Relaxed structures from a DFT study of interstitial H at the Σ9 (221)[1-10] symmetric tilt grain boundary in CsCl-type NiAl

They can include metastable forms and reference structures, such as a clean host or a free molecule. Learned potentials proposed many of the starting structures, and made any amorphous part.

A slab (Al84HNi84), relaxed in r2SCAN with the first 21 atoms held:
169
Lattice="6.075 6.075 0 -6.075 6.075 0 0 0 39.63" pbc="T T F"
Ni -2.024 4.349 16.581
Ni 2.026 4.349 16.581
Ni 0.001 10.424 16.581
Ni -4.049 5.957 16.733
Ni 0.001 5.957 16.733
Ni 4.051 5.957 16.733
Al -2.024 2.251 17.849
Al 2.026 2.251 17.849
Al 0.001 8.326 17.849
Al 0.001 0.313 17.891
Al -2.024 6.388 17.891
Al 2.026 6.388 17.891
Al -4.049 4.27 18.435
Al 0.001 4.27 18.435
Al 4.051 4.27 18.435
Ni 0.001 2.087 19.417
Ni -2.024 8.162 19.417
Ni 2.026 8.162 19.417
Ni -4.049 6.499 19.472
Ni 0.001 6.499 19.472
Ni 4.051 6.499 19.472
Al 0.003 0.61 6.496
Al -2.022 6.685 6.496
Al 2.028 6.685 6.496
Ni -4.047 8.02 7.014
Ni 0.003 8.02 7.014
Ni 4.053 8.02 7.014
Al 0.002 3.304 7.236
Al -2.023 9.379 7.236
Al 2.027 9.379 7.236
Ni -2.022 4.577 7.86
Ni 2.027 4.577 7.86
Ni 0.003 10.652 7.86
Al -4.048 5.936 8.209
Al 0.002 5.936 8.209
Al 4.052 5.936 8.208
Ni 0.002 1.225 8.837
Ni -2.023 7.3 8.837
Ni 2.027 7.3 8.837
Al -2.024 2.574 9.284
Al 2.026 2.574 9.284
Al 0.001 8.649 9.283
Ni 0.002 3.94 9.694
Ni -2.023 10.015 9.694
Ni 2.026 10.015 9.694
Al -2.024 5.277 10.21
Al 2.026 5.277 10.21
Al 0.001 11.352 10.21
Ni -4.049 6.618 10.672
Ni 0.001 6.618 10.672
Ni 4.051 6.618 10.672
Al 0.001 1.907 11.177
Al -2.024 7.982 11.177
Al 2.026 7.982 11.177
Ni -2.024 3.257 11.645
Ni 2.026 3.257 11.645
Ni 0.001 9.332 11.645
Al -4.049 4.59 12.102
Al 0.001 4.59 12.102
Al 4.051 4.59 12.102
Ni -2.025 5.953 12.623
Ni 2.024 5.953 12.623
Ni -0.001 12.028 12.623
Al -4.05 7.306 13.047
Al 0 7.306 13.047
Al 4.05 7.306 13.047
Ni 0 2.539 13.568
Ni -2.025 8.614 13.568
Ni 2.025 8.614 13.568
Al -2.025 3.953 14.038
Al 2.025 3.953 14.038
Al 0 10.028 14.038
Ni -4.051 5.316 14.409
Ni -0.001 5.316 14.409
Ni 4.049 5.316 14.409
Al 0 0.491 15.147
Al -2.025 6.566 15.147
Al 2.025 6.566 15.147
Ni -4.051 8.033 15.359
Ni -0.001 8.033 15.359
Ni 4.049 8.033 15.359
Al 0.001 3.279 15.898
Al -2.024 9.354 15.898
Al 2.026 9.354 15.898
Al -2.024 5.572 20.413
Al 2.026 5.572 20.413
Al 0.001 11.647 20.412
Al -2.025 2.721 20.873
Al 2.025 2.721 20.873
Ni -4.05 4.19 20.867
Ni -0.001 4.189 20.868
Ni 4.049 4.19 20.867
Al 0.001 8.797 20.873
Ni 0 1.577 21.798
Ni -2.025 7.654 21.797
Ni 2.025 7.653 21.797
Al -4.049 6.25 22.136
Al 0 6.25 22.135
Al 4.05 6.25 22.136
Ni -2.025 4.799 22.663
Ni 2.025 4.801 22.664
Ni 0 10.876 22.662
Al 0.001 3.511 23.169
Al -2.024 9.589 23.168
Al 2.025 9.587 23.168
Ni -2.025 2.153 23.576
Ni 2.026 2.154 23.573
Ni 0 8.23 23.572
Al 0.001 0.792 24.092
Al -2.024 6.867 24.09
Al 2.025 6.867 24.092
Ni -4.048 5.533 24.539
Ni -0.001 5.532 24.537
Ni 4.05 5.536 24.539
Al -2.025 4.178 25.046
Al 2.025 4.179 25.044
Al 0 10.256 25.044
Ni -0.001 2.824 25.524
Ni -2.024 8.9 25.522
Ni 2.025 8.901 25.522
Al -4.051 7.562 25.978
Al 0 7.561 25.976
Al 4.048 7.562 25.985
Ni -0.001 0.132 26.501
Ni -2.024 6.203 26.497
Ni 2.025 6.203 26.501
Al -4.052 4.858 26.922
Al -0.001 4.857 26.918
Al 4.048 4.863 26.917
Ni -2.025 3.558 27.438
Ni 2.021 3.554 27.428
Ni -0.003 9.624 27.429
Al -0.004 2.128 27.894
Al -2.027 8.198 27.886
Al 2.026 8.203 27.886
Ni -4.053 6.83 28.308
Ni 0.002 6.828 28.302
Ni 4.044 6.832 28.328
Al -2.024 5.586 29.067
Al 2.024 5.577 29.079
Al -0.002 11.654 29.058
Ni -4.052 4.119 29.234
Ni 0 4.13 29.233
Ni 4.051 4.117 29.214
Al 2.022 2.798 29.735
Al 0.003 8.87 29.74
Al -2.027 2.814 29.756
Ni -0.006 1.711 30.378
Ni -2.024 7.792 30.373
Ni 2.033 7.782 30.352
Ni -4.045 6.185 30.624
Ni 0.009 6.205 30.635
Ni 4.055 6.17 30.644
Al 0.011 3.79 31.685
Al 2.004 9.827 31.717
Al -2.048 9.869 31.666
Al -2.019 5.981 31.942
Al 0.016 12.005 31.906
Al 2.041 6.001 31.975
Al -4.054 7.89 32.284
Al 0.003 7.916 32.308
Al 4.08 7.88 32.297
Ni -2.012 3.998 33.117
Ni 2.005 3.997 33.125
Ni -4.031 5.595 33.125
Ni 0.003 5.6 33.135
Ni 4.106 5.57 33.159
Ni -0.065 10.105 33.202
H -1.051 10.92 34.254

A slab (Al84HNi84), relaxed in r2SCAN with the first 21 atoms held:
169
Lattice="6.075 6.075 0 -6.075 6.075 0 0 0 39.63" pbc="T T F"
Ni -2.024 4.349 16.581
Ni 2.026 4.349 16.581
Ni 0.001 10.424 16.581
Ni -4.049 5.957 16.733
Ni 0.001 5.957 16.733
Ni 4.051 5.957 16.733
Al -2.024 2.251 17.849
Al 2.026 2.251 17.849
Al 0.001 8.326 17.849
Al 0.001 0.313 17.891
Al -2.024 6.388 17.891
Al 2.026 6.388 17.891
Al -4.049 4.27 18.435
Al 0.001 4.27 18.435
Al 4.051 4.27 18.435
Ni 0.001 2.087 19.417
Ni -2.024 8.162 19.417
Ni 2.026 8.162 19.417
Ni -4.049 6.499 19.472
Ni 0.001 6.499 19.472
Ni 4.051 6.499 19.472
H -0.533 7.206 5.625
Al -0.005 0.607 6.487
Al -2.057 6.667 6.484
Al 2.079 6.661 6.499
Ni 0.003 7.935 6.924
Ni -4.051 8.012 7.02
Ni 4.055 8.02 7.009
Al 0 3.311 7.239
Al 2.011 9.366 7.238
Al -2.031 9.377 7.274
Ni -2.032 4.581 7.857
Ni 2.02 4.589 7.861
Ni -0.004 10.649 7.852
Al -4.062 5.927 8.208
Al 4.059 5.938 8.225
Al -0.007 5.92 8.26
Ni 0.004 1.238 8.828
Ni -2.028 7.284 8.818
Ni 2.001 7.295 8.816
Al -2.034 2.573 9.28
Al 2.028 2.581 9.287
Al -0.01 8.644 9.252
Ni -0.003 3.925 9.713
Ni -2.025 10.025 9.704
Ni 2.023 10.014 9.688
Al -2.025 5.271 10.217
Al 2.02 5.277 10.218
Al 0.001 11.351 10.208
Ni -4.043 6.618 10.662
Ni -0.003 6.623 10.688
Ni 4.051 6.62 10.671
Al 0.001 1.898 11.178
Al -2.025 7.982 11.168
Al 2.022 7.981 11.168
Ni -2.024 3.247 11.646
Ni 0 9.329 11.635
Ni 2.022 3.255 11.653
Al -4.049 4.588 12.098
Al -0.002 4.589 12.109
Al 4.05 4.591 12.104
Ni -2.025 5.955 12.626
Ni 2.02 5.955 12.627
Ni 0.003 12.023 12.628
Al -4.05 7.303 13.044
Al 4.05 7.302 13.047
Al -0.002 7.309 13.051
Ni -0.001 2.535 13.569
Ni -2.03 8.614 13.569
Ni 2.026 8.614 13.567
Al -2.026 3.952 14.037
Al 2.022 3.953 14.04
Al -0.001 10.025 14.034
Ni -4.052 5.314 14.407
Ni -0.004 5.316 14.413
Ni 4.045 5.313 14.41
Al -0.001 0.488 15.148
Al -2.027 6.566 15.148
Al 2.024 6.567 15.148
Ni -4.054 8.032 15.358
Ni -0.002 8.034 15.359
Ni 4.049 8.032 15.358
Al 0 3.277 15.899
Al -2.025 9.353 15.899
Al 2.025 9.354 15.897
Al -2.025 5.569 20.411
Al 2.025 5.569 20.411
Al 0 11.644 20.411
Al -2.025 2.719 20.874
Al 2.024 2.719 20.874
Ni -4.051 4.188 20.867
Ni -0.001 4.188 20.867
Ni 4.049 4.188 20.867
Al -0.001 8.794 20.873
Ni -0.001 1.574 21.796
Ni -2.027 7.649 21.795
Ni 2.023 7.649 21.795
Al -4.051 6.246 22.135
Al -0.001 6.246 22.135
Al 4.049 6.247 22.135
Ni -2.027 4.796 22.661
Ni 2.023 4.796 22.662
Ni -0.002 10.871 22.661
Al -0.002 3.508 23.167
Al -2.027 9.583 23.167
Al 2.023 9.583 23.167
Ni -2.028 2.15 23.573
Ni 2.022 2.15 23.573
Ni -0.003 8.225 23.573
Al -0.003 0.788 24.09
Al -2.028 6.863 24.089
Al 2.022 6.863 24.089
Ni -4.054 5.529 24.538
Ni -0.004 5.529 24.538
Ni 4.046 5.529 24.538
Al -2.03 4.175 25.044
Al 2.02 4.175 25.044
Al -0.005 10.25 25.044
Ni -0.005 2.821 25.522
Ni -2.03 8.896 25.522
Ni 2.02 8.896 25.522
Al -4.056 7.557 25.976
Al -0.006 7.557 25.976
Al 4.044 7.557 25.976
Ni -0.006 0.124 26.499
Ni -2.031 6.199 26.498
Ni 2.019 6.199 26.498
Al -4.057 4.854 26.919
Al -0.007 4.854 26.919
Al 4.043 4.854 26.919
Ni -2.033 3.546 27.431
Ni 2.017 3.546 27.431
Ni -0.008 9.621 27.431
Al -0.008 2.12 27.889
Al -2.033 8.195 27.889
Al 2.017 8.195 27.889
Ni -4.058 6.826 28.304
Ni -0.008 6.826 28.304
Ni 4.042 6.826 28.304
Al -2.033 5.576 29.067
Al 2.017 5.576 29.067
Al -0.008 11.65 29.067
Ni -4.057 4.114 29.227
Ni -0.007 4.115 29.227
Ni 4.043 4.114 29.227
Al -2.033 2.795 29.747
Al 2.017 2.795 29.747
Al -0.008 8.87 29.747
Ni -0.008 1.707 30.372
Ni -2.034 7.782 30.371
Ni 2.017 7.782 30.371
Ni -4.057 6.183 30.622
Ni -0.007 6.183 30.622
Ni 4.043 6.183 30.622
Al -0.008 3.77 31.683
Al -2.033 9.845 31.683
Al 2.017 9.844 31.683
Al -2.032 5.975 31.944
Al 2.018 5.974 31.944
Al -0.007 12.049 31.944
Al -4.058 7.879 32.301
Al -0.008 7.879 32.301
Al 4.042 7.879 32.301
Ni -2.033 3.997 33.118
Ni 2.017 3.998 33.118
Ni -4.057 5.572 33.133
Ni -0.007 5.572 33.133
Ni 4.043 5.572 33.133
Ni -0.009 10.072 33.118

A slab (Al84HNi84), relaxed in r2SCAN with the first 21 atoms held:
169
Lattice="6.075 6.075 0 -6.075 6.075 0 0 0 39.63" pbc="T T F"
Ni -2.024 4.349 16.581
Ni 2.026 4.349 16.581
Ni 0.001 10.424 16.581
Ni -4.049 5.957 16.733
Ni 0.001 5.957 16.733
Ni 4.051 5.957 16.733
Al -2.024 2.251 17.849
Al 2.026 2.251 17.849
Al 0.001 8.326 17.849
Al 0.001 0.313 17.891
Al -2.024 6.388 17.891
Al 2.026 6.388 17.891
Al -4.049 4.27 18.435
Al 0.001 4.27 18.435
Al 4.051 4.27 18.435
Ni 0.001 2.087 19.417
Ni -2.024 8.162 19.417
Ni 2.026 8.162 19.417
Ni -4.049 6.499 19.472
Ni 0.001 6.499 19.472
Ni 4.051 6.499 19.472
H -3.509 7.219 5.627
Al -0.052 0.588 6.503
Al -1.993 6.669 6.487
Al 2.029 6.685 6.49
Ni -4.054 7.938 6.927
Ni 0.002 8.014 7.023
Ni 4.046 8.022 7.01
Al 0.014 3.293 7.24
Al 2.024 9.389 7.241
Al -2.02 9.378 7.278
Ni -2.018 4.582 7.858
Ni 2.029 4.578 7.854
Ni 0.004 10.665 7.862
Al 0.01 5.929 8.209
Al 4.04 5.94 8.225
Al -4.044 5.921 8.261
Ni 0.024 1.224 8.817
Ni -2.023 7.287 8.82
Ni 2.019 7.316 8.829
Al -2.019 2.575 9.28
Al 2.033 2.572 9.253
Al -0.007 8.659 9.289
Ni 0 3.941 9.689
Ni -2.027 10.03 9.706
Ni 2.026 10.002 9.714
Al -2.028 5.272 10.217
Al 2.021 5.279 10.208
Al 0.002 11.355 10.218
Ni -4.049 6.625 10.689
Ni -0.01 6.62 10.661
Ni 4.047 6.622 10.672
Al 0.001 1.908 11.169
Al -2.027 7.985 11.169
Al 2.021 7.974 11.179
Ni -2.029 3.249 11.646
Ni 2.022 3.257 11.636
Ni 0 9.332 11.654
Al -4.05 4.591 12.109
Al -0.004 4.591 12.099
Al 4.048 4.594 12.105
Ni -2.029 5.957 12.626
Ni 2.018 5.95 12.629
Ni 0.002 12.032 12.628
Al -0.002 7.305 13.044
Al 4.048 7.303 13.047
Al -4.049 7.312 13.051
Ni -0.003 2.54 13.567
Ni -2.022 8.617 13.569
Ni 2.024 8.611 13.569
Al -2.026 3.953 14.037
Al 2.024 3.952 14.035
Al 0.001 10.03 14.041
Ni -4.05 5.318 14.413
Ni -0.003 5.317 14.407
Ni 4.051 5.315 14.409
Al 0 0.493 15.148
Al -2.024 6.567 15.148
Al 2.025 6.564 15.149
Ni -4.05 8.035 15.358
Ni 0.001 8.033 15.358
Ni 4.048 8.033 15.358
Al 0 3.28 15.897
Al -2.024 9.354 15.898
Al 2.026 9.353 15.898
Al -2.024 5.57 20.412
Al 2.026 5.571 20.412
Al 0.001 11.645 20.412
Al -2.025 2.72 20.874
Al 2.025 2.72 20.874
Ni -4.051 4.188 20.867
Ni -0.001 4.188 20.867
Ni 4.049 4.188 20.867
Al 0 8.795 20.874
Ni -0.001 1.575 21.796
Ni -2.026 7.65 21.796
Ni 2.024 7.651 21.797
Al -4.05 6.247 22.136
Al 0 6.248 22.136
Al 4.05 6.248 22.136
Ni -2.025 4.797 22.662
Ni 2.024 4.798 22.662
Ni -0.001 10.873 22.662
Al -0.001 3.51 23.168
Al -2.026 9.585 23.168
Al 2.024 9.585 23.168
Ni -2.026 2.151 23.573
Ni 2.024 2.151 23.573
Ni -0.001 8.226 23.574
Al -0.001 0.79 24.09
Al -2.026 6.865 24.09
Al 2.024 6.865 24.09
Ni -4.052 5.53 24.539
Ni -0.002 5.53 24.538
Ni 4.048 5.53 24.538
Al -2.027 4.177 25.045
Al 2.023 4.177 25.044
Al -0.002 10.252 25.045
Ni -0.002 2.823 25.523
Ni -2.027 8.898 25.523
Ni 2.023 8.898 25.523
Al -4.052 7.559 25.977
Al -0.002 7.559 25.977
Al 4.048 7.559 25.977
Ni -0.002 0.126 26.499
Ni -2.027 6.201 26.499
Ni 2.023 6.201 26.499
Al -4.053 4.856 26.919
Al -0.003 4.856 26.919
Al 4.047 4.856 26.919
Ni -2.028 3.548 27.432
Ni 2.022 3.548 27.432
Ni -0.003 9.623 27.432
Al -0.003 2.122 27.89
Al -2.028 8.197 27.89
Al 2.022 8.197 27.89
Ni -4.053 6.828 28.305
Ni -0.003 6.828 28.304
Ni 4.047 6.828 28.305
Al -2.028 5.578 29.068
Al 2.022 5.578 29.068
Al -0.003 11.653 29.068
Ni -4.051 4.117 29.227
Ni -0.001 4.117 29.227
Ni 4.049 4.117 29.227
Al -2.027 2.797 29.747
Al 2.023 2.797 29.747
Al -0.002 8.872 29.747
Ni -0.003 1.709 30.372
Ni -2.028 7.784 30.372
Ni 2.022 7.784 30.373
Ni -4.051 6.186 30.623
Ni -0.002 6.186 30.623
Ni 4.048 6.186 30.623
Al -0.002 3.772 31.683
Al -2.027 9.847 31.684
Al 2.023 9.848 31.684
Al -2.026 5.977 31.944
Al 2.024 5.977 31.944
Al -0.001 12.052 31.944
Al -4.053 7.882 32.302
Al -0.003 7.882 32.302
Al 4.047 7.882 32.302
Ni -2.028 4.001 33.119
Ni 2.022 4 33.119
Ni -4.051 5.574 33.133
Ni -0.001 5.574 33.133
Ni 4.049 5.574 33.133
Ni -0.003 10.075 33.119

A slab (Al84HNi84), relaxed in r2SCAN with the first 21 atoms held:
169
Lattice="6.075 6.075 0 -6.075 6.075 0 0 0 39.63" pbc="T T F"
Ni -2.024 4.349 16.581
Ni 2.026 4.349 16.581
Ni 0.001 10.424 16.581
Ni -4.049 5.957 16.733
Ni 0.001 5.957 16.733
Ni 4.051 5.957 16.733
Al -2.024 2.251 17.849
Al 2.026 2.251 17.849
Al 0.001 8.326 17.849
Al 0.001 0.313 17.891
Al -2.024 6.388 17.891
Al 2.026 6.388 17.891
Al -4.049 4.27 18.435
Al 0.001 4.27 18.435
Al 4.051 4.27 18.435
Ni 0.001 2.087 19.417
Ni -2.024 8.162 19.417
Ni 2.026 8.162 19.417
Ni -4.049 6.499 19.472
Ni 0.001 6.499 19.472
Ni 4.051 6.499 19.472
Al 0.003 0.611 6.495
Al -2.021 6.686 6.495
Al 2.029 6.686 6.495
Ni -4.046 8.022 7.012
Ni 0.004 8.022 7.012
Ni 4.054 8.022 7.012
Al 0.003 3.305 7.235
Al -2.022 9.38 7.235
Al 2.028 9.38 7.235
Ni -2.022 4.578 7.859
Ni 2.028 4.578 7.859
Ni 0.003 10.653 7.859
Al -4.048 5.937 8.208
Al 0.002 5.937 8.208
Al 4.052 5.937 8.208
Ni 0.003 1.226 8.836
Ni -2.022 7.301 8.836
Ni 2.028 7.301 8.836
Al -2.023 2.575 9.283
Al 2.026 2.575 9.283
Al 0.001 8.65 9.283
Ni 0.002 3.941 9.694
Ni -2.023 10.016 9.694
Ni 2.027 10.016 9.694
Al -2.024 5.278 10.21
Al 2.026 5.278 10.21
Al 0.001 11.353 10.21
Ni -4.048 6.619 10.672
Ni 0.002 6.619 10.672
Ni 4.052 6.619 10.672
Al 0.001 1.908 11.176
Al -2.024 7.983 11.176
Al 2.026 7.983 11.176
Ni -2.024 3.258 11.644
Ni 2.026 3.258 11.644
Ni 0.001 9.333 11.644
Al -4.049 4.592 12.102
Al 0.001 4.592 12.102
Al 4.051 4.592 12.102
Ni -2.025 5.954 12.623
Ni 2.025 5.954 12.623
Ni 0 12.029 12.623
Al -4.049 7.307 13.047
Al 0.001 7.307 13.047
Al 4.051 7.307 13.047
Ni 0 2.54 13.568
Ni -2.025 8.615 13.568
Ni 2.025 8.615 13.568
Al -2.024 3.953 14.038
Al 2.026 3.953 14.038
Al 0.001 10.028 14.038
Ni -4.05 5.316 14.409
Ni 0 5.317 14.409
Ni 4.05 5.316 14.409
Al 0 0.492 15.147
Al -2.025 6.567 15.147
Al 2.025 6.567 15.147
Ni -4.05 8.033 15.359
Ni 0 8.034 15.359
Ni 4.05 8.034 15.359
Al 0.001 3.279 15.898
Al -2.024 9.354 15.898
Al 2.026 9.354 15.898
Al -2.024 5.573 20.413
Al 2.026 5.571 20.413
Al 0.001 11.648 20.413
Al -2.024 2.722 20.873
Al 2.026 2.721 20.874
Ni -4.051 4.19 20.867
Ni 0 4.19 20.868
Ni 4.05 4.189 20.868
Al 0 8.796 20.873
Ni 0.001 1.581 21.799
Ni -2.024 7.654 21.8
Ni 2.025 7.652 21.795
Al 0.001 6.249 22.138
Al 4.052 6.249 22.135
Al -4.049 6.25 22.137
Ni -2.024 4.801 22.663
Ni 2.027 4.801 22.665
Ni 0 10.875 22.664
Al 0.003 3.515 23.171
Al -2.024 9.588 23.171
Al 2.026 9.587 23.165
Ni -2.023 2.155 23.567
Ni 2.026 2.154 23.577
Ni -0.001 8.229 23.574
Al 0.002 0.793 24.091
Al -2.025 6.867 24.094
Al 2.026 6.867 24.086
Ni -4.051 5.528 24.539
Ni 0.003 5.534 24.544
Ni 4.053 5.534 24.54
Al -2.022 4.177 25.044
Al -0.002 10.252 25.049
Al 2.028 4.181 25.051
Ni 0.005 2.828 25.525
Ni -2.028 8.902 25.527
Ni 2.026 8.896 25.512
Al -4.048 7.56 25.981
Al -0.004 7.568 25.98
Al 4.053 7.568 25.97
Ni -0.001 0.127 26.498
Ni -2.022 6.194 26.504
Ni 2.025 6.219 26.492
Al -4.051 4.844 26.912
Al 0.005 4.863 26.925
Al 4.045 4.864 26.928
Ni -2.013 3.555 27.437
Ni 2.03 3.558 27.447
Ni -0.013 9.636 27.449
Al 0.01 2.12 27.891
Al -2.031 8.193 27.89
Al 2.023 8.215 27.888
Ni -4.044 6.794 28.295
Ni -0.015 6.849 28.311
Ni 4.048 6.86 28.286
Al 1.996 5.609 29.012
Al -2.009 5.575 29.084
Al 0.001 11.665 29.062
Ni -4.039 4.128 29.234
Ni 0.022 4.107 29.233
Ni 4.052 4.091 29.253
Al 2.024 2.731 29.736
Al -2.017 2.8 29.756
Al 0.015 8.881 29.76
Ni -0.008 1.703 30.397
H 3.251 4.855 30.402
Ni -1.993 7.778 30.384
Ni 2.028 7.791 30.376
Ni -4.03 6.195 30.628
Ni 0.038 6.175 30.632
Ni 4.063 6.215 30.626
Al 0.031 3.793 31.682
Al 2.065 9.849 31.693
Al -1.976 9.743 31.822
Al 0.026 12.029 31.947
Al -2.002 5.997 31.962
Al 2.05 6.038 32.025
Al -4.064 7.885 32.318
Al 0.049 7.878 32.314
Al 4.114 7.889 32.327
Ni -1.992 4.012 33.128
Ni 2.032 4.011 33.136
Ni -4.023 5.579 33.143
Ni 0.058 10.07 33.148
Ni 0.019 5.581 33.157
Ni 4.092 5.577 33.152
